Relaxed structures: P-6m2 ZrTe(10-11) on F-43m SiC(110)

5 cells of ZrTe(10-11) on 7 of SiC(110), with [11-2-3] along [1-1-2]; the film is strained by +0.5% and −2.9% in the plane and +0.5% along its normal. The learned potential PET-MAD placed the film on the substrate, for up to three pairs of terminations. DFT then relaxed up to 6 Å on each side of the interface, with the rest of the substrate held and the rest of the film rigid, and the same atoms of each slab alone.

The interface (84 C, 84 Si, 25 Te and 25 Zr atoms), relaxed in r2SCAN+rVV10:
218
Lattice="3.0762 4.3503 0 -15.3808 8.7007 0 0 0 43.2" pbc="T T F"
C -0.002 1.129 6.757
C -9.231 5.479 6.757
C -6.155 5.479 6.757
C -3.079 5.479 6.757
C -0.002 5.479 6.757
C -12.307 9.83 6.757
C -9.231 9.83 6.757
Si -1.542 1.952 6.994
Si -10.77 6.303 6.994
Si -7.694 6.303 6.994
Si -4.618 6.303 6.994
Si -1.542 6.303 6.994
Si -13.846 10.653 6.994
Si -10.77 10.653 6.994
Si -0.001 0.003 8.226
Si -6.154 4.353 8.226
Si -3.077 4.353 8.226
Si -0.001 4.353 8.226
Si -12.306 8.703 8.226
Si -9.23 8.703 8.226
Si -6.153 8.703 8.226
C -4.616 3.291 8.264
C -1.54 3.291 8.264
C 1.536 3.291 8.264
C -10.768 7.641 8.264
C -7.692 7.641 8.264
C -4.616 7.641 8.264
C -10.768 11.992 8.264
C -0.002 1.085 9.808
Si -1.539 2.173 9.834
Si 1.537 2.173 9.834
C -9.23 5.435 9.808
C -6.154 5.435 9.808
C -3.078 5.435 9.808
C -0.002 5.435 9.808
Si -10.768 6.523 9.834
Si -7.692 6.523 9.834
Si -4.616 6.523 9.834
Si -1.539 6.523 9.834
C -12.306 9.785 9.808
C -9.23 9.785 9.808
Si -10.768 10.873 9.834
Si -0.001 0.003 11.349
Si -6.153 4.353 11.349
Si -3.077 4.353 11.349
Si -0.001 4.353 11.349
Si -12.306 8.703 11.349
Si -9.229 8.703 11.349
Si -6.153 8.703 11.349
C -4.616 3.267 11.353
C -1.54 3.267 11.353
C 1.536 3.267 11.353
C -10.768 7.617 11.353
C -7.692 7.617 11.353
C -4.616 7.617 11.353
C -10.768 11.967 11.353
C 0 1.088 12.887
Si -1.538 2.175 12.887
Si 1.538 2.175 12.887
C -9.228 5.438 12.887
C -6.152 5.438 12.887
C -3.076 5.438 12.887
C 0 5.438 12.887
Si -10.767 6.526 12.887
Si -7.69 6.525 12.887
Si -4.614 6.525 12.887
Si -1.538 6.525 12.887
C -12.305 9.788 12.887
C -9.229 9.788 12.887
Si -10.767 10.876 12.887
Si 0 0 14.425
C -4.614 3.263 14.425
C -1.538 3.263 14.425
C 1.538 3.263 14.425
Si -6.152 4.35 14.425
Si -3.076 4.35 14.425
Si 0 4.35 14.425
C -10.767 7.613 14.425
C -7.69 7.613 14.425
C -4.614 7.613 14.425
Si -12.305 8.701 14.425
Si -9.229 8.701 14.425
Si -6.152 8.701 14.425
C -10.767 11.963 14.425
C 0 1.088 15.964
Si -1.538 2.175 15.964
Si 1.538 2.175 15.964
C -9.228 5.438 15.964
C -6.152 5.438 15.964
C -3.076 5.438 15.964
C 0 5.438 15.964
Si -10.767 6.526 15.964
Si -7.69 6.525 15.964
Si -4.614 6.525 15.964
Si -1.538 6.525 15.964
C -12.305 9.788 15.964
C -9.229 9.788 15.964
Si -10.767 10.876 15.964
Si 0 0 17.502
C -4.614 3.263 17.502
C -1.538 3.263 17.502
C 1.538 3.263 17.502
Si -6.152 4.35 17.502
Si -3.076 4.35 17.502
Si 0 4.35 17.502
C -10.767 7.613 17.502
C -7.69 7.613 17.502
C -4.614 7.613 17.502
Si -12.305 8.701 17.502
Si -9.229 8.701 17.502
Si -6.152 8.701 17.502
C -10.767 11.963 17.502
C -0.012 1.076 19.042
Si -1.54 2.164 19.042
Si 1.528 2.161 19.032
C -0.009 5.439 19.034
C -6.145 5.454 19.047
Si -10.76 6.534 19.049
Si -1.534 6.534 19.043
C -12.317 9.776 19.024
C -9.22 9.793 19.024
Si -10.776 10.859 19.024
C -9.216 5.447 19.055
C -3.072 5.448 19.053
Si -7.684 6.545 19.064
Si -4.611 6.544 19.052
Si -12.339 8.667 20.548
C -10.799 11.925 20.55
C -1.54 3.245 20.594
C 1.507 3.241 20.559
C -4.611 3.287 20.587
Si -3.058 4.346 20.577
Si -0.006 4.332 20.556
Si -6.145 4.377 20.579
C -10.754 7.632 20.582
C -7.665 7.633 20.614
C -4.598 7.635 20.602
Si -9.209 8.719 20.564
Si -6.142 8.743 20.625
Si -12.328 13.012 20.576
C -0.036 1.017 22.137
Si -1.537 2.126 22.134
Si 1.465 2.151 22.105
C -0.018 5.437 22.061
C -3.027 5.466 22.137
Si -4.569 6.548 22.144
Si -1.5 6.548 22.126
C -12.406 9.76 22.061
C -9.202 9.843 22.055
Si -10.819 10.797 22.074
C -9.199 5.511 22.184
C -6.123 5.498 22.157
Si -10.764 6.601 22.182
Si -7.682 6.606 22.218
Si -6.051 4.231 23.482
Si -3.006 4.256 23.536
Si -12.459 8.535 23.497
C 1.405 3.218 23.632
C -4.52 7.613 23.646
C -10.812 7.82 23.612
Si -9.231 8.747 23.552
C -10.839 11.724 23.645
C -1.55 3.164 23.747
C -4.519 3.282 23.672
Si -0.045 4.513 23.693
C -7.678 7.722 23.716
Si -6.068 8.691 23.676
Si -12.353 12.827 23.691
Zr 0.048 2.128 25.024
Zr -10.91 9.74 25.427
Zr -3.311 2.393 25.607
Zr -4.277 7.804 25.844
Zr -7.636 8.623 25.823
Te -2.727 5.286 26.143
Te -6.436 6.031 26.284
Te -10.016 6.989 26.338
Te 1.199 4.41 26.523
Te -13.6 8.208 26.463
Zr -1.03 4.216 28.341
Zr -4.683 5.047 28.368
Zr -8.352 5.931 28.435
Zr -11.966 6.888 28.434
Zr -12.527 12.143 28.56
Te -3.339 2.557 28.748
Te -3.943 7.755 28.835
Te -7.625 8.661 28.834
Te -11.235 9.601 28.796
Te 0.409 1.799 28.891
Zr -1.625 1.472 30.935
Zr -2.24 6.692 30.935
Zr -5.932 7.562 30.935
Zr -9.623 8.432 30.935
Zr -13.315 9.302 30.935
Te -0.912 4.2 31.361
Te -4.604 5.07 31.361
Te -8.295 5.941 31.361
Te -11.987 6.811 31.361
Te -12.602 12.031 31.361
Zr 0.753 3.059 33.52
Zr -2.939 3.929 33.52
Zr -6.63 4.799 33.52
Zr -7.245 10.02 33.52
Zr -10.937 10.89 33.52
Te -1.604 1.429 33.839
Te -2.219 6.65 33.839
Te -5.911 7.52 33.839
Te -9.602 8.39 33.839
Te -13.293 9.26 33.839
Zr 0.013 0.08 35.76
Zr -0.602 5.3 35.76
Zr -4.293 6.17 35.76
Zr -7.985 7.041 35.76
Zr -11.676 7.911 35.76
Te 0.764 2.892 36.537
Te -2.927 3.763 36.537
Te -6.619 4.633 36.537
Te -7.234 9.853 36.537
Te -10.925 10.723 36.537

The strained slab of P-6m2 ZrTe(10-11) alone (25 Te and 25 Zr atoms), relaxed in r2SCAN+rVV10:
50
Lattice="3.0762 4.3503 0 -15.3808 8.7007 0 0 0 24" pbc="T T F"
Te 1.194 4.961 6.728
Te -2.497 5.832 6.73
Te -6.189 6.702 6.729
Te -9.88 7.572 6.729
Te -13.572 8.442 6.73
Zr 0.462 2.262 6.964
Zr -3.226 3.132 6.964
Zr -6.92 4.003 6.964
Zr -7.535 9.223 6.964
Zr -11.225 10.093 6.964
Zr -0.899 4.444 9.014
Zr -4.59 5.314 9.014
Zr -8.282 6.184 9.014
Zr -11.973 7.054 9.014
Zr -12.589 12.275 9.014
Te 0.442 1.934 9.695
Te -3.249 2.805 9.695
Te -3.864 8.025 9.695
Te -7.556 8.895 9.695
Te -11.247 9.765 9.695
Zr -1.591 1.622 11.701
Zr -2.206 6.843 11.701
Zr -5.898 7.712 11.701
Zr -9.589 8.583 11.701
Zr -13.281 9.453 11.701
Te -0.878 4.351 12.126
Te -4.57 5.221 12.126
Te -8.261 6.091 12.126
Te -11.953 6.961 12.126
Te -12.568 12.181 12.126
Zr 0.787 3.209 14.285
Zr -2.905 4.08 14.285
Zr -6.596 4.949 14.285
Zr -10.287 5.82 14.285
Zr -10.903 11.04 14.285
Te -1.57 1.58 14.604
Te -2.185 6.8 14.604
Te -5.877 7.67 14.604
Te -9.568 8.54 14.604
Te -13.259 9.41 14.604
Zr 0.047 0.23 16.525
Zr -0.568 5.451 16.525
Zr -4.259 6.321 16.525
Zr -7.951 7.191 16.525
Zr -11.642 8.061 16.525
Te 0.798 3.043 17.302
Te -2.893 3.913 17.302
Te -6.585 4.783 17.302
Te -7.2 10.004 17.302
Te -10.891 10.873 17.302
